Relaxed structures: Ir3Ti on amorphous HfO2

The learned potential PET-MAD made the oxide and the electrode by melting and quenching. DFT then relaxed the atoms toward forces of 0.1 eV/Å.

A periodic stack of oxide and electrode (Hf42Ir61O84Ti20), relaxed in r2SCAN:
207
Lattice="10.5 0 0 0 10.5 0 0 0 26.6108" pbc="T T T"
O 8.506 3.364 0.139
Hf 3.49 5.879 0.105
Hf 5.017 0.397 0.315
Hf 6.435 7.241 0.89
O 6.468 9.406 0.867
O 0.966 2.508 1.075
O 10.259 7.949 1.147
O 8.593 0.995 1.531
O 5.146 5.827 1.465
O 0.203 4.935 1.629
O 2.976 4.571 1.669
O 2.832 7.128 1.75
O 4.068 9.764 1.804
O 1.336 10.194 1.803
Hf 9.796 9.812 1.919
O 5.518 1.357 2.106
O 8.032 6.705 2.171
Hf 9.996 6.492 2.573
Hf 1.527 3.641 2.69
O 5.909 7.783 2.866
Hf 2.633 8.868 2.892
Hf 6.136 9.8 2.937
Hf 3.93 5.795 3.117
O 8.276 9.069 3.131
Hf 8.521 2.077 3.309
O 2.408 1.975 3.596
O 0.75 7.767 3.599
O 9.95 0.413 3.663
Hf 4.424 1.939 3.668
O 10.306 3.155 3.715
O 4.758 3.971 3.775
O 7.219 0.766 4.072
O 7.465 3.554 4.127
O 2.221 4.93 4.206
Hf 7.475 7.251 4.171
O 9.036 5.789 4.262
O 3.626 7.524 4.251
O 4.608 10.464 4.262
O 1.847 9.841 4.683
Hf 0.848 1.244 4.959
O 6.654 9.02 5.01
O 5.84 6.188 5.08
Hf 8.563 10.117 5.198
O 9.211 1.891 5.441
O 9.198 8.195 5.398
Hf 9.155 4.042 5.458
Hf 5.88 4.061 5.537
O 5.213 2.088 5.568
Hf 0.734 8.346 5.61
Hf 5.516 0.005 6.118
O 1.464 2.722 6.141
Hf 4.207 7.114 6.173
Hf 1.906 4.688 6.339
O 2.161 6.917 6.267
O 0.007 10.274 6.319
O 10.495 5.13 6.415
O 7.563 4.475 6.537
O 4.113 4.79 6.59
O 4.497 8.94 6.702
O 7.44 10.471 6.845
Ti 0.424 10.488 8.245
Ir 1.228 7.605 8.389
Ir 7.099 3.871 8.515
Ti 4.304 4.128 8.491
Ir 9.874 4.675 8.63
Ir 1.208 2.517 8.667
Ti 7.579 10.317 8.714
Ir 3.487 1.218 8.896
Ir 9.135 2.068 8.905
Ir 5.995 1.646 9.115
Ir 2.005 5.13 9.067
Ir 3.569 7.25 9.392
Ir 5.023 9.526 9.444
Ir 2.438 9.535 9.488
Ir 5.757 5.863 9.567
Ir 7.206 8.006 9.767
Ir 10.012 7.272 10.038
Ir 9.546 9.877 10.207
Ir 8.197 5.454 10.387
Ir 2.775 2.999 10.693
Ti 0.094 3.721 10.696
Ti 1.108 0.868 10.914
Ir 6.262 3.561 10.931
Ti 8.244 1.731 11.049
Ir 3.801 5.34 11.103
Ti 4.5 1.031 11.236
Ir 6.721 10.076 11.436
Ti 1.94 6.979 11.624
Ti 4.921 8.158 11.697
Ti 8.189 7.746 11.995
Ir 2.631 9.563 12.083
Ir 10.131 5.793 12.257
Ir 6.126 5.878 12.388
Ir 0.066 8.467 12.442
Ir 8.328 3.864 12.504
Ir 10.411 2.208 12.812
Ir 1.799 4.368 12.762
Ir 8.756 0.021 13.021
Ir 6.513 1.808 13.024
Ir 4.487 3.655 13.011
Ir 2.585 1.756 13.062
Ir 4.868 10.268 13.436
Ir 3.685 6.209 13.513
Ir 0.77 10.477 13.737
Ir 6.764 8.483 13.813
Ir 8.205 6.102 14.092
Ir 2.095 8.264 14.372
Ir 10.065 4.15 14.485
Ti 0.607 6.335 14.815
Ti 5.844 5.547 14.897
Ti 9.167 8.807 14.949
Ir 7.399 3.4 14.953
Ir 7.025 0.198 15.119
Ti 2.896 3.857 15.099
Ir 3.06 0.196 15.227
Ir 4.593 8.076 15.16
Ti 9.183 1.432 15.374
Ir 1.23 2.086 15.387
Ir 4.964 2.228 15.359
Ir 2.89 6.285 16.089
Ir 0.706 9.891 16.238
Ir 8.903 6.697 16.402
Ir 6.964 8.61 16.849
Ir 5.143 0.012 16.9
Ir 9.337 3.655 16.913
Ir 4.329 4.201 17.242
Ir 7.004 4.805 17.188
Ir 5.249 6.653 17.261
Ir 0.904 7.371 17.341
Ti 2.704 1.251 17.394
Ir 3.247 8.694 17.389
Ir 7.975 0.541 17.473
Ti 6.273 2.386 17.581
Ir 1.488 3.782 17.589
Ir 0.011 1.514 17.75
Ir 9.354 8.86 17.743
Ti 10.103 5.593 18.373
Ti 2.959 6.237 18.676
Ir 7.699 6.829 18.687
Ir 1.181 9.8 18.684
Ti 5.008 8.45 18.894
O 5.747 2.276 19.534
Hf 4.112 3.482 19.692
O 8.069 0.155 19.901
O 4.181 7.158 20.247
Hf 1.026 3.606 20.262
O 2.733 4.966 20.343
O 10.403 5.37 20.255
Hf 9.921 0.299 20.512
O 5.47 9.427 20.479
Hf 6.373 0.721 20.635
O 2.738 2.265 20.597
O 7.027 6.824 20.694
O 10.06 2.316 20.82
O 1.44 10.196 21.03
O 5.15 4.478 21.245
Hf 8.948 6.407 21.271
O 9.703 8.657 21.463
O 8.428 4.46 21.938
Hf 3.761 5.952 21.854
Hf 6.132 8.123 21.905
O 7.233 1.99 22.026
Hf 2.939 0.774 22.098
O 4.891 0.915 22.181
Hf 1.155 8.519 22.196
O 1.98 6.718 22.322
O 0.796 3.827 22.432
Hf 6.58 3.831 22.443
O 6.985 9.882 22.512
O 9.618 0.64 22.661
Hf 9.544 2.747 22.843
O 10.118 6.486 23.02
O 7.782 7.448 23.015
O 2.906 9.369 22.96
O 4.725 7.375 23.086
O 3.209 4.684 23.402
Hf 8.846 9.289 23.465
O 2.504 1.755 23.68
Hf 1.177 5.335 23.797
Hf 6.345 0.96 23.875
O 0.383 9.01 23.914
O 5.391 2.863 23.951
O 6.908 5.011 24.014
O 7.92 2.515 24.305
O 9.799 4.281 24.386
Hf 8.617 6.184 24.559
Hf 3.685 8.551 24.717
Hf 3.475 3.141 24.764
O 7.903 10.474 24.8
O 4.991 10.161 24.924
O 2.296 6.982 25.185
O 8.965 8.077 25.186
O 0.014 1.98 25.448
O 1.932 4.281 25.586
Hf 6.699 3.877 25.682
O 10.467 6.089 25.707
Hf 0.449 8.133 25.839
O 2.214 9.489 25.842
O 4.708 4.341 25.977
Hf 8.65 1.325 26.099
O 6.406 1.7 26.101
O 4.773 7.434 26.087
O 3.37 1.58 26.337
O 7.393 5.847 26.25
Hf 10.472 3.942 26.386
O 10.104 10.207 26.489
Hf 1.454 0.805 26.6

A periodic stack of oxide and electrode (Hf42Ir61O84Ti20), relaxed in r2SCAN:
207
Lattice="10.5 0 0 0 10.5 0 0 0 26.2047" pbc="T T T"
O 0.515 0.681 0.115
Hf 7.458 0.147 0.239
O 6.507 8.884 0.174
O 4.449 1.078 0.312
Hf 5.188 3.072 0.283
O 9.169 8.085 0.401
O 6.931 2.01 0.757
O 0.838 5.649 1.094
Hf 2.323 7.295 1.078
O 3.632 8.963 1.127
O 8.928 0.033 1.623
O 9.336 3.082 1.733
O 2.227 0.84 1.824
O 3.831 3.057 1.818
O 6.795 6.76 1.781
O 5.978 4.148 1.918
Hf 5.345 8.219 1.854
Hf 0.162 1.347 2.003
O 3.987 6.463 1.966
O 5.943 10.164 2.28
Hf 4.242 1.045 2.365
O 1.274 8.269 2.426
Hf 9.765 8.562 2.42
Hf 7.45 2.956 2.678
Hf 10.255 4.693 2.684
O 9.333 6.578 2.713
Hf 4.196 4.672 3.033
O 0.733 2.877 3.308
O 8.027 8.661 3.438
O 2.184 5.135 3.544
O 0.15 10.469 3.55
O 5.882 1.794 3.563
O 8.202 4.567 3.632
Hf 7.446 6.564 3.748
O 3.574 0 3.948
O 5.649 7.971 3.935
O 8.469 1.55 3.95
Hf 7.145 10.459 4.03
O 5.522 5.294 4.424
O 3.645 3.053 4.544
Hf 1.768 9.691 4.641
O 0.067 4.979 4.748
O 0.246 8.061 4.653
O 2.945 7.917 4.885
Hf 1.541 6.472 5.011
Hf 1.678 3.407 5.058
O 1.689 1.364 5.29
Hf 9.944 1.044 5.4
O 8.381 6.812 5.544
O 5.716 10.334 5.453
Hf 4.181 1.297 5.599
Hf 4.731 8.52 5.637
O 8.482 9.979 5.609
O 2.821 5.117 6.083
O 10.148 2.976 6.172
O 0.504 9.873 6.29
O 3.247 9.929 6.331
Hf 4.97 4.807 6.401
Hf 9.09 5.027 6.36
O 5.379 2.731 6.549
Hf 9.614 8.308 6.488
O 7.2 4.401 6.597
O 0.351 6.572 6.673
O 5.335 6.921 6.707
Ir 8.15 0.811 7.371
Ti 6.952 2.867 7.855
Ir 2.315 3.971 7.966
Ti 10.416 2.71 8.098
Ir 4.239 2.1 8.237
Ti 3.137 10.242 8.197
Ir 5.779 10.233 8.356
Ir 0.204 5.577 8.534
Ti 5.862 7.32 8.545
Ir 0.04 0.144 8.596
Ir 8.179 9.2 8.836
Ir 8.384 6.594 8.937
Ir 2.602 6.448 9.079
Ir 4.688 4.648 9.156
Ir 0.124 8.024 9.405
Ir 1.9 1.877 9.506
Ir 8.774 4.013 9.559
Ir 8.546 1.371 9.79
Ir 4.073 8.409 9.79
Ir 4.337 0.696 10.435
Ir 6.325 2.735 10.428
Ti 1.498 4.335 10.37
Ir 1.886 9.779 10.447
Ir 6.632 5.472 10.474
Ti 6.67 10.127 10.747
Ir 9.931 5.97 11.002
Ir 8.518 8.163 11.103
Ti 10.01 10.274 11.163
Ir 3.755 3.179 11.27
Ir 3.848 6.016 11.363
Ir 10.381 2.5 11.478
Ti 1.59 7.253 11.516
Ir 5.934 7.742 11.487
Ti 2.108 1.282 12.123
Ti 8.03 3.989 12.198
Ir 3.893 9.366 12.285
Ir 7.99 1.523 12.372
Ti 5.337 1.143 12.721
Ir 5.591 4.506 12.843
Ir 7.785 6.525 13.006
Ti 2.591 4.713 13.052
Ir 10.211 4.865 13.238
Ir 1.444 9.233 13.209
Ir 9.277 8.795 13.427
Ir 6.255 9.196 13.545
Ir 10.299 0.737 13.586
Ti 5.192 6.804 13.904
Ir 2.548 6.999 13.984
Ir 3.895 2.724 14.055
Ir 1.197 2.917 14.134
Ti 7.864 0.211 14.54
Ir 6.562 2.71 14.482
Ir 9.111 2.846 14.699
Ti 10.3 7.037 14.799
Ir 2.335 0.661 14.905
Ir 4.01 9.005 14.879
Ti 7.721 5.074 15.144
Ir 5.095 4.682 15.423
Ir 7.715 7.959 15.449
Ir 5.233 0.667 15.499
Ir 2.545 4.737 15.684
Ir 0.031 4.675 15.859
Ir 1.537 8.751 15.908
Ir 9.743 10.025 16.061
Ti 0.505 1.654 16.301
Ti 3.522 2.436 16.633
Ti 3.654 7.168 16.648
Ir 7.7 1.328 16.705
Ir 6.122 6.531 16.89
Ir 5.624 9.113 17.035
Ir 3.322 10.315 17.156
Ir 9.992 7.826 17.253
Ir 9.21 3.228 17.444
Ir 6.507 3.809 17.385
Ir 8.621 5.815 17.395
Ir 1.457 6.315 17.39
Ir 4.031 4.797 17.835
Ir 7.955 9.332 17.825
Ir 1.515 3.6 17.859
Ir 5.466 1.236 18.001
O 9.265 2.313 19.304
Ti 5.928 6.112 19.279
O 1.653 2.506 19.604
Hf 2.887 0.822 19.671
O 4.507 2.032 19.656
Hf 7.615 1.176 19.753
Hf 8.476 4.402 19.763
O 7.561 9.61 19.829
O 4.679 4.842 20.044
O 4.906 7.421 20.203
O 7.038 3.162 20.375
O 7.424 6.073 20.473
O 0.942 0.153 20.574
Hf 5.584 9.376 20.555
O 1.967 5.465 20.666
O 3.754 9.933 20.768
Hf 0.134 2.102 20.871
O 10.117 4.173 20.9
O 9.832 7.294 21.108
Hf 5.133 3.068 21.295
Hf 3.592 6.231 21.311
O 6.264 0.802 21.384
O 8.898 1.126 21.536
Hf 0.317 9.061 21.649
Hf 0.451 5.769 21.917
O 3.554 2.095 22.049
O 1.833 7.666 21.986
Hf 7.979 7.198 22.25
O 6.27 8.564 22.317
O 4.083 4.582 22.504
O 9.06 9.019 22.676
O 0.799 2.274 22.755
O 8.995 5.474 22.816
Hf 7.486 1.152 23.048
O 6.437 2.903 23.024
O 6.503 5.755 23.137
O 4.057 7.136 23.205
O 1.478 4.831 23.431
Hf 2.635 3.04 23.476
O 0.86 9.629 23.527
O 8.76 2.539 23.975
Hf 7.797 4.322 23.956
Hf 2.297 7.992 24.027
O 0.262 7.051 24.065
Hf 4.812 5.485 24.284
Hf 5.612 8.734 24.3
O 6.425 0.11 24.44
O 7.861 7.78 24.359
Hf 0.078 1.655 24.594
O 3.721 9.37 24.593
O 2.269 1.442 24.668
Hf 9.764 8.768 24.69
O 8.916 0.183 24.912
O 3.914 3.747 25.02
Hf 0.539 5.325 25.3
O 0.502 3.37 25.416
O 6.368 4.55 25.446
O 2.559 6.394 25.366
O 8.912 5.35 25.51
O 5.496 6.997 25.456
O 1.441 8.712 25.854
Hf 2.565 0.062 26.109
Hf 7.55 6.766 26.122

A periodic stack of oxide and electrode (Hf42Ir61O84Ti20), relaxed in r2SCAN:
207
Lattice="10.5 0 0 0 10.5 0 0 0 25.7632" pbc="T T T"
O 1.445 1.229 0.046
Hf 3.153 7.638 0.224
Hf 1.08 5.079 0.454
Hf 6.274 9.864 0.612
O 7.718 3.319 0.675
O 9.642 6.33 0.924
O 7.041 5.92 1.007
O 4.747 0.772 1.149
Hf 10.483 8.209 1.083
O 7.48 8.315 1.112
O 4.614 3.342 1.219
O 10.281 3.674 1.211
Hf 10.459 1.601 1.359
O 2.734 9.594 1.427
O 1.638 6.92 1.501
Hf 6.386 2.156 1.625
O 4.372 6.754 1.635
O 9.975 10.094 1.783
Hf 8.477 4.779 1.887
O 2.358 4.599 2.115
O 7.328 0.461 2.205
O 5.322 9.072 2.302
Hf 6.216 7.259 2.402
O 1.784 1.687 2.646
Hf 3.348 3.044 2.886
O 7.387 3.281 3.072
Hf 3.808 10.128 3.062
Hf 3.12 6.242 3.207
O 9.695 1.715 3.379
O 4.678 1.558 3.548
O 7.263 5.827 3.456
O 10.167 8.02 3.521
Hf 8.719 10.071 3.522
O 9.725 5.147 3.607
O 2.81 8.239 3.563
O 7.591 8.43 3.782
O 4.124 4.409 4.223
O 4.963 6.786 4.235
Hf 0.905 1.364 4.537
O 1.649 6.217 4.593
Hf 8.656 6.865 4.556
O 2.268 10.382 4.573
O 1.853 3.318 4.695
Hf 8.2 2.708 4.828
O 4.998 9.732 4.829
O 7.56 0.773 4.895
Hf 1.35 8.515 4.853
O 10.307 10.144 4.912
Hf 6.147 5.076 5.145
Hf 0.37 4.815 5.235
O 6.196 3.026 5.421
Hf 5.565 1.025 5.627
O 8.145 4.666 5.554
O 10.124 2.636 5.809
O 6.913 7.001 5.908
Hf 5.065 8.104 5.912
O 3.766 1.908 6.044
O 10.004 6.582 6.072
Hf 3.279 3.814 6.219
O 2.986 8.027 6.292
O 4.742 5.21 6.663
O 1.618 4.758 6.889
Ti 9.723 1.984 7.61
Ir 7.329 8.493 7.596
Ir 7.606 0.591 7.742
Ir 7.513 3.308 7.936
Ti 9.309 6.846 7.884
Ir 3.097 1.418 7.989
Ir 9.699 9.564 8.044
Ti 3.05 8.392 8.142
Ir 5.07 10.142 8.102
Ti 5.01 5.222 8.602
Ir 5.42 2.187 8.695
Ti 1.326 5.157 8.721
Ir 1.495 10.171 8.685
Ir 5.438 7.626 8.983
Ir 1.017 2.171 9.238
Ir 7.536 5.645 9.192
Ir 9.528 3.944 9.356
Ir 0.714 7.504 9.364
Ir 3.337 3.647 9.471
Ir 6.915 9.917 9.917
Ir 3.191 6.559 9.997
Ti 7.634 1.867 10.125
Ir 8.765 8.235 10.185
Ti 10.185 10.483 10.416
Ir 5.521 3.28 10.979
Ti 9.639 5.968 10.957
Ir 2.004 9.053 11.03
Ir 1.109 4.031 11.056
Ir 5.736 5.992 11.088
Ti 4.56 8.71 11.195
Ti 2.634 1.588 11.288
Ir 9.788 2.238 11.519
Ir 7.872 4.267 11.572
Ir 1.393 6.576 11.832
Ir 5.825 0.545 11.93
Ti 3.503 4.624 12.124
Ir 6.858 8.317 12.164
Ir 8.455 0.067 12.419
Ti 9.949 8.359 12.416
Ir 0.829 0.238 12.764
Ir 3.474 10.407 12.883
Ir 4.334 6.911 13.11
Ir 4.398 2.438 13.184
Ti 7.103 2.383 13.185
Ir 10.024 4.359 13.232
Ir 8.251 6.281 13.252
Ir 1.662 2.896 13.354
Ir 6.045 4.729 13.46
Ir 2.038 8.312 13.575
Ir 1.991 5.502 14.144
Ti 6.338 10.073 14.14
Ti 9.611 1.571 14.399
Ir 8.34 8.637 14.467
Ti 10.193 6.464 14.89
Ti 6.269 6.918 14.916
Ir 0.228 9.528 14.979
Ir 4.248 8.733 15.143
Ir 4.337 0.879 15.171
Ir 8.206 3.822 15.189
Ir 1.528 1.262 15.361
Ir 3.113 3.407 15.487
Ir 3.963 6.028 15.67
Ir 6.911 1.581 15.761
Ir 0.434 4.026 15.773
Ti 5.619 3.945 15.925
Ir 1.952 7.954 16.227
Ir 8.624 10.284 16.517
Ir 9.806 8.009 16.839
Ir 9.578 2.167 16.925
Ir 7.29 8.013 16.852
Ir 5.749 10.029 16.943
Ir 8.704 5.7 16.979
Ir 3.157 10.352 17.178
Ti 1.511 5.84 17.261
Ir 0.568 10.368 17.374
Ir 4.8 1.989 17.526
Ir 6.077 5.826 17.548
Ti 4.26 7.787 17.531
Ir 1.893 2.451 17.587
Ir 7.402 3.369 17.712
Ir 3.637 4.53 17.829
O 1.086 6.276 19.047
O 0.976 9.736 19.241
O 4.281 8.11 19.465
O 1.292 2.753 19.59
Hf 4.812 10.062 19.656
O 7.243 2.674 19.81
O 7.085 6.544 19.816
Hf 5.086 2.854 20.014
O 3.543 4.287 19.964
Hf 7.886 4.696 20.073
O 6.781 9.893 20.109
Hf 1.407 4.626 20.227
O 9.548 8.077 20.205
O 3.514 1.075 20.342
Hf 4.562 6.179 20.251
Hf 0.983 7.965 20.327
Hf 1.066 0.897 20.41
O 9.81 5.011 20.62
O 9.646 1.135 20.71
O 5.827 4.636 20.908
Hf 7.801 8.102 20.965
Hf 7.725 0.996 21.147
O 2.701 6.438 21.09
O 1.696 9.546 21.501
O 5.59 1.723 21.599
O 5.494 7.09 21.883
O 4.719 9.72 21.947
O 1.817 1.74 22.248
O 7.931 4.241 22.162
O 1.225 4.516 22.183
O 8.154 9.704 22.23
O 0.6 7.288 22.334
Hf 3.762 0.963 22.418
O 8.135 6.849 22.559
Hf 9.72 5.329 22.765
Hf 6.319 5.301 22.928
O 7.922 1.544 23.068
O 4.114 4.832 23.12
Hf 2.345 5.85 23.192
Hf 5.093 8.38 23.415
Hf 1.175 8.982 23.391
O 0.002 0.078 23.519
O 9.899 3.416 23.618
O 3.156 7.695 23.712
O 2.784 10.251 23.782
Hf 0.784 2.071 23.975
Hf 8.522 10.374 24.128
O 3.982 1.89 24.31
O 6.07 3.752 24.277
Hf 8.02 3.041 24.446
O 8.283 5.21 24.432
O 0.586 5.826 24.378
O 5.938 6.719 24.394
O 6.871 9.08 24.44
O 1.962 3.558 24.904
Hf 4.112 3.816 24.953
O 9.362 8.559 25.061
Hf 7.827 7.073 25.187
O 9.481 1.557 25.298
O 3.033 5.688 25.344
O 1.384 8.57 25.399
O 4.538 9.101 25.373
O 6.964 1.044 25.473
Hf 3.219 0.326 25.656

A periodic stack of oxide and electrode (Hf42Ir61O84Ti20), relaxed in r2SCAN:
207
Lattice="10.5 0 0 0 10.5 0 0 0 26.1088" pbc="T T T"
O 8.891 8.311 0.013
O 9.3 0.313 0.081
O 4.614 0.438 0.231
Hf 5.313 4.458 0.176
Hf 3.121 7.057 0.318
O 1.082 1.532 0.647
Hf 3.071 1.877 0.596
Hf 7.224 7.127 0.553
O 8.756 2.891 0.899
O 8.974 5.966 0.857
O 6.975 10.158 0.978
O 1.372 6.469 1.209
O 3.012 8.866 1.403
Hf 7.009 1.825 1.518
O 3.88 5.528 1.535
O 5.362 7.722 1.461
O 5.087 2.852 1.611
O 6.601 5.369 1.669
O 0.522 9.507 1.713
Hf 4.925 9.767 1.835
Hf 8.979 9.547 1.922
O 2.545 3.26 2.212
Hf 8.758 4.506 2.173
O 3.269 0.811 2.442
O 7.801 7.913 2.483
O 0.161 4.04 2.649
O 8.482 0.778 2.737
Hf 1.936 5.342 2.802
O 5.764 0.86 3.04
O 7.391 3.184 2.957
Hf 5.256 6.117 3.074
Hf 2.015 9.852 3.116
Hf 4.116 2.754 3.427
O 3.391 6.603 3.764
O 4.25 9.388 3.836
O 0.93 0.863 3.92
O 9.497 9.173 3.926
Hf 0.739 2.804 4.143
O 5.412 4.31 4.136
O 8.381 5.449 4.071
O 0.673 6.014 4.177
O 2.634 3.898 4.498
Hf 7.929 7.863 4.485
O 9.289 2.629 4.648
O 5.888 7.29 4.591
Hf 8.839 0.589 4.771
Hf 7.297 3.637 4.926
O 1.97 8.768 4.93
Hf 5.512 0.273 5.033
O 7.267 9.671 5.032
O 4.17 1.771 5.197
Hf 3.868 7.914 5.357
O 7.067 1.689 5.476
Hf 9.941 5.492 5.679
O 0.626 3.819 5.944
O 9.286 7.434 5.977
Hf 0.37 8.774 6.212
O 9.995 10.47 6.232
O 8.183 4.631 6.433
O 3.918 6.133 6.441
O 4.723 9.484 6.4
Hf 2.438 4.657 6.463
O 1.077 6.223 6.825
Ir 4.207 2.191 7.316
Ir 6.863 1.762 7.798
Ti 5.141 10.425 8.095
Ti 4.681 6.124 8.282
Ir 8.47 4.243 8.398
Ir 1.398 9.078 8.606
Ti 1.092 6.672 8.687
Ir 2.936 3.934 8.938
Ir 3.7 8.371 8.856
Ir 1.464 1.333 9.043
Ir 5.538 3.643 8.997
Ir 6.299 8.031 8.991
Ir 9.169 1.85 9.096
Ir 0.423 3.75 9.257
Ir 7.697 10.161 9.261
Ir 3.975 1.585 9.835
Ir 6.966 5.651 9.926
Ir 9.684 5.869 10.146
Ir 10.119 10.212 10.066
Ir 6.741 1.748 10.419
Ir 8.534 8.104 10.431
Ir 5.066 9.87 10.685
Ir 4.392 5.303 10.757
Ir 1.791 5.511 10.788
Ir 8.538 3.656 10.969
Ir 2.347 10.257 11.002
Ti 3.398 7.732 11.134
Ir 0.723 7.982 11.175
Ti 0.597 2.251 11.329
Ir 5.976 7.526 11.452
Ir 3.005 3.227 11.627
Ti 7.368 9.862 11.914
Ti 6.085 3.765 12.037
Ti 7.875 6.035 12.405
Ir 4.985 1.408 12.46
Ir 8.55 1.536 12.464
Ir 10.396 5.593 12.649
Ir 0.147 10.417 12.639
Ir 9.427 8.017 13.055
Ti 2.634 5.788 13.243
Ir 2.409 1.123 13.346
Ir 5.143 6.073 13.277
Ir 2.242 8.68 13.252
Ti 4.604 9.489 13.465
Ir 1.336 3.527 13.585
Ti 9.089 3.693 13.735
Ir 4.163 3.605 13.934
Ir 6.886 8.102 13.873
Ti 6.916 1.661 14.435
Ir 8.586 10.062 14.437
Ir 6.718 4.334 14.551
Ir 10.214 1.637 14.784
Ir 8.853 6.15 14.791
Ir 0.859 6.907 14.765
Ti 0.539 9.409 14.996
Ir 4.497 1.218 15.086
Ir 3.84 7.388 15.191
Ti 2.21 2.448 15.702
Ir 2.582 5.07 15.803
Ti 6.211 6.54 15.836
Ir 5.801 9.476 15.834
Ir 0.092 4.179 15.866
Ir 3.069 9.776 15.926
Ir 8.225 8.246 16.399
Ir 8.119 3.041 16.474
Ir 4.843 3.488 16.48
Ir 8.64 0.488 16.834
Ir 0.952 0.336 17.046
Ir 6.225 1.335 17.083
Ir 2.002 7.496 17.062
Ir 8.661 5.515 17.279
Ir 3.404 1.356 17.534
Ir 4.291 6.033 17.56
Ti 10.311 2.521 17.651
Ti 10.311 8.722 17.657
Ti 4.378 8.548 17.927
Ir 0.56 5.754 18.023
Ti 6.637 4.206 18.128
Ti 2.821 4.154 18.273
Ir 6.748 6.919 18.311
Ir 6.881 9.517 18.29
O 3.428 2.651 19.159
O 0.537 2.481 19.457
O 10.37 8.971 19.527
Hf 0.664 0.373 19.829
O 7.312 3.493 19.791
Hf 7.19 1.405 19.957
O 4.145 8.409 19.958
Hf 10.267 7.054 20.247
O 2.615 0.242 20.261
O 2.809 4.814 20.282
Hf 4.182 6.36 20.295
O 9.062 0.784 20.399
O 6.515 9.846 20.37
O 5.18 1.456 20.559
O 8.312 7.347 20.696
Hf 0.88 4.016 20.828
O 5.371 4.809 20.774
Hf 7.418 5.361 20.952
Hf 4.198 3.12 21.05
O 9.597 5.192 21.084
Hf 4.254 10.136 21.133
O 1.125 7.465 21.539
O 0.59 0.347 21.841
Hf 7.239 8.671 21.781
O 2.392 2.821 21.888
O 7.318 1.668 22.031
O 10.178 2.89 22.051
O 6.438 6.793 22.176
Hf 9.291 1.137 22.463
O 3.686 6.55 22.522
O 7.585 4.361 22.716
O 1.151 4.928 22.693
O 5.413 9.057 22.71
O 2.82 9.493 22.756
O 4.089 1.027 22.887
Hf 1.968 1.14 23.102
O 4.758 3.622 23.098
O 8.403 9.693 23.077
Hf 2.091 7.665 23.211
Hf 9.608 4.542 23.279
Hf 6.586 2.695 23.637
O 9.514 6.478 23.824
Hf 2.785 4.363 23.906
Hf 5.352 6.973 23.894
O 8.714 2.468 24.106
O 0.134 0.727 24.204
Hf 4.498 10.161 24.343
O 6.383 0.662 24.382
O 1.575 2.781 24.353
O 1.893 6.133 24.813
O 3.833 8.194 24.793
O 0.954 8.366 24.918
O 2.587 0.358 25.034
O 4.203 5.699 25.028
O 6.464 8.392 25.029
Hf 7.795 9.903 25.059
O 10.26 4.445 25.237
O 6.58 5.855 25.206
Hf 10.158 2.44 25.592
O 3.632 3.422 25.614
Hf 10.387 6.563 25.572
O 6.503 2.978 25.653
Hf 0.802 10.123 25.847
